Relaxed structures: P63/mmc Ru(0001) on R3m InSe(0001)

9 cells of Ru(0001) on 4 of InSe(0001), with [1-210] along [1-210]; the film is strained by −0.7% and −0.7% in the plane and +0.5% along its normal. The learned potential PET-MAD placed the film on the substrate, for up to three pairs of terminations. DFT then relaxed up to 6 Å on each side of the interface, with the rest of the substrate held and the rest of the film rigid, and the same atoms of each slab alone.

The interface (In24Ru54Se24), relaxed in r2SCAN+rVV10:
102
Lattice="8.044 0 0 -4.022 6.9663 0 0 0 50.4" pbc="T T F"
Se 0.005 0.006 7.604
Se 4.027 0.006 7.604
Se -2.006 3.489 7.604
Se 2.016 3.489 7.604
In 0.005 2.328 8.877
In 4.027 2.328 8.877
In -2.006 5.812 8.877
In 2.016 5.812 8.877
In 0 2.322 11.672
In 4.022 2.322 11.672
In -2.011 5.805 11.672
In 2.011 5.805 11.672
Se 0 0 12.943
Se 4.022 0 12.943
Se -2.011 3.483 12.943
Se 2.011 3.483 12.943
Se 0 2.322 16.047
Se 4.022 2.322 16.047
Se -2.011 5.805 16.047
Se 2.011 5.805 16.047
In 2.011 1.161 17.317
In 6.033 1.161 17.317
In 0 4.644 17.317
In 4.022 4.644 17.317
In 2.011 1.161 20.105
In 6.033 1.161 20.105
In 0 4.644 20.105
In 4.022 4.644 20.105
Se 0 2.322 21.375
Se 4.022 2.322 21.375
Se -2.011 5.805 21.375
Se 2.011 5.805 21.375
Se 2.011 1.161 24.479
Se 6.033 1.161 24.479
Se 0 4.644 24.479
Se 4.022 4.644 24.479
In 4.015 0.005 25.744
In 8.037 0.004 25.743
In 2.005 3.488 25.742
In 6.031 3.484 25.745
In -1.923 3.421 28.548
In 0.229 6.821 28.542
In 2.107 3.475 28.559
In 4.059 6.863 28.559
Se 2.146 1.065 29.756
Se 6.134 1.16 30.049
Se 0.044 4.537 30.049
Se 4.141 4.559 30.061
Ru 2.103 1.088 32.241
Ru -0.581 1.079 32.292
Ru 4.793 1.083 32.293
Ru -1.922 3.412 32.336
Ru 0.769 3.417 32.293
Ru 3.438 3.424 32.307
Ru -3.274 5.73 32.307
Ru -0.57 5.727 32.292
Ru 2.109 5.729 32.318
Ru 3.443 0.314 34.342
Ru 6.132 0.309 34.347
Ru 0.77 4.955 34.347
Ru 0.775 0.313 34.35
Ru -0.569 2.631 34.359
Ru 2.111 2.626 34.351
Ru 4.791 2.633 34.367
Ru -1.913 4.954 34.367
Ru 3.448 4.955 34.357
Ru -0.589 1.093 36.483
Ru 2.094 1.093 36.483
Ru 4.774 1.092 36.484
Ru -1.928 3.415 36.493
Ru 0.752 3.416 36.483
Ru 3.431 3.416 36.485
Ru -3.271 5.74 36.485
Ru -0.587 5.739 36.484
Ru 2.091 5.739 36.478
Ru 0.782 0.302 38.651
Ru 3.464 0.302 38.651
Ru 6.145 0.302 38.651
Ru -0.558 2.624 38.651
Ru 2.123 2.624 38.651
Ru 4.804 2.624 38.651
Ru -1.899 4.947 38.651
Ru 0.782 4.947 38.651
Ru 3.464 4.947 38.651
Ru -0.559 1.078 40.808
Ru 2.122 1.078 40.808
Ru 4.804 1.078 40.808
Ru -1.9 3.4 40.808
Ru 0.782 3.4 40.808
Ru 3.463 3.4 40.808
Ru -3.24 5.722 40.808
Ru -0.559 5.722 40.808
Ru 2.122 5.722 40.808
Ru 0.783 0.304 42.867
Ru 3.465 0.304 42.867
Ru 6.146 0.304 42.867
Ru -0.557 2.626 42.867
Ru 2.124 2.626 42.867
Ru 4.805 2.626 42.867
Ru -1.898 4.948 42.867
Ru 0.783 4.948 42.867
Ru 3.465 4.948 42.867

The strained slab of P63/mmc Ru(0001) alone (Ru54), relaxed in r2SCAN+rVV10:
54
Lattice="8.044 0 0 -4.022 6.9663 0 0 0 24" pbc="T T F"
Ru -0.6 1.101 6.709
Ru 2.082 1.101 6.709
Ru 4.763 1.101 6.709
Ru -1.941 3.423 6.709
Ru 0.741 3.423 6.709
Ru 3.422 3.423 6.709
Ru -3.281 5.745 6.709
Ru -0.6 5.745 6.709
Ru 2.082 5.745 6.709
Ru 0.744 0.325 8.769
Ru 3.426 0.325 8.769
Ru 6.107 0.325 8.769
Ru -0.596 2.647 8.769
Ru 2.085 2.647 8.769
Ru 4.766 2.647 8.769
Ru -1.937 4.969 8.769
Ru 0.744 4.969 8.769
Ru 3.426 4.969 8.769
Ru -0.61 1.107 10.897
Ru 2.071 1.107 10.897
Ru 4.753 1.107 10.897
Ru -1.951 3.429 10.897
Ru 0.731 3.429 10.897
Ru 3.412 3.429 10.897
Ru -3.291 5.751 10.897
Ru -0.61 5.751 10.897
Ru 2.071 5.751 10.897
Ru 0.752 0.32 13.061
Ru 3.434 0.32 13.061
Ru 6.115 0.32 13.061
Ru -0.588 2.642 13.061
Ru 2.093 2.642 13.061
Ru 4.775 2.642 13.061
Ru -1.929 4.965 13.061
Ru 0.753 4.965 13.061
Ru 3.434 4.965 13.061
Ru -0.589 1.096 15.219
Ru 2.092 1.096 15.219
Ru 4.774 1.096 15.219
Ru -1.93 3.418 15.219
Ru 0.752 3.418 15.219
Ru 3.433 3.418 15.219
Ru -3.27 5.74 15.219
Ru -0.589 5.74 15.219
Ru 2.092 5.74 15.219
Ru 0.753 0.322 17.278
Ru 3.435 0.322 17.278
Ru 6.116 0.322 17.278
Ru -0.587 2.644 17.278
Ru 2.094 2.644 17.278
Ru 4.776 2.644 17.278
Ru -1.928 4.966 17.278
Ru 0.754 4.966 17.278
Ru 3.435 4.966 17.278
